Relaxed point defects in ZrAs2O7 (P21/c)

Each is one defect in a periodic cell, named by the atoms that it adds and removes. Nearby atoms may have rearranged, and its site needn't be the most stable one. Unless it was free, the lattice is the bulk crystal's, which may come from another functional.

One O vacancy (As16O55Zr8), relaxed in r2SCAN:
79
Lattice="-5.3887 0 8.7716 -0.1795 0 -17.5308 -0.1795 -13.3022 -17.5308" pbc="T T T"
O -1.944 -11.688 -30.028
As -1.917 -13.012 -29.025
O -0.393 -9.926 -27.715
O -1.402 -12.474 -27.447
As -1.489 -10.83 -26.849
O -1.029 -10.978 -25.264
O -0.562 -6.275 -24.478
O -2.596 -12.911 -23.814
Zr -1.447 -11.229 -23.262
O -3.086 -10.006 -23.326
O -5.229 -12.441 -23.141
O -0.281 -9.607 -22.684
As -4.205 -9.05 -22.533
O -1.856 -11.725 -21.261
O -3.815 -8.965 -20.912
O -1.942 -5.8 -20.683
As -1.805 -13.041 -20.246
As -1.289 -6.433 -19.202
O -0.28 -9.937 -18.97
Zr -4.109 -8.721 -18.914
O -1.245 -12.492 -18.689
O -2.381 -7.582 -18.719
O -2.965 -10.383 -18.397
As -1.388 -10.84 -18.128
O -1.193 -5.176 -18.089
O -4.47 -8.307 -16.861
O -2.948 -2.92 -16.763
O -1.003 -10.956 -16.52
O -3.28 -5.87 -16.279
Zr -1.814 -4.464 -16.259
As -4.459 -6.984 -15.859
O -2.514 -12.936 -15.019
O -3.012 -10.043 -14.552
Zr -1.342 -11.246 -14.515
O -5.137 -12.421 -14.317
O -3.969 -7.496 -14.268
O -1.902 -4.467 -14.234
O -0.195 -9.612 -13.994
As -4.091 -9.139 -13.662
As -1.585 -4.238 -12.612
O -5.566 -3.724 -12.301
O -3.643 -9.018 -12.08
O -1.689 -5.862 -12.003
O -0.616 -0.849 -11.951
O -2.749 -3.319 -11.869
Zr -4.398 -2.065 -11.818
O -3.239 -0.4 -11.306
O -5.178 -7.037 -10.777
As -1.199 -6.371 -10.397
Zr -4.031 -8.666 -10.041
O -2.307 -7.526 -9.975
O -4.703 -2.386 -9.802
O -2.881 -10.327 -9.501
O -1.23 -5.017 -9.429
O -4.548 -8.099 -8.168
As -4.313 -2.485 -8.194
O -2.751 -2.957 -7.909
O -4.472 -0.846 -7.618
O -3.311 -5.808 -7.534
Zr -1.685 -4.693 -7.387
O -5.453 -3.394 -7.372
As -4.695 -6.746 -7.103
As -3.922 -0.269 -6.059
O -3.938 -7.445 -5.58
O -1.991 -4.339 -5.373
O -3.887 -1.585 -5.033
As -1.58 -4.18 -3.78
O -5.429 -3.692 -3.585
O -0.527 -0.901 -3.171
Zr -4.317 -2.011 -3.029
O -2.657 -3.24 -2.928
O -3.14 -0.384 -2.478
O -5.056 -6.994 -1.778
O -4.758 -2.313 -1.027
As -4.378 -2.424 0.576
O -4.417 -0.785 1.15
O -5.389 -3.378 1.458
As -3.857 -0.257 2.73
O -3.838 -1.617 3.696
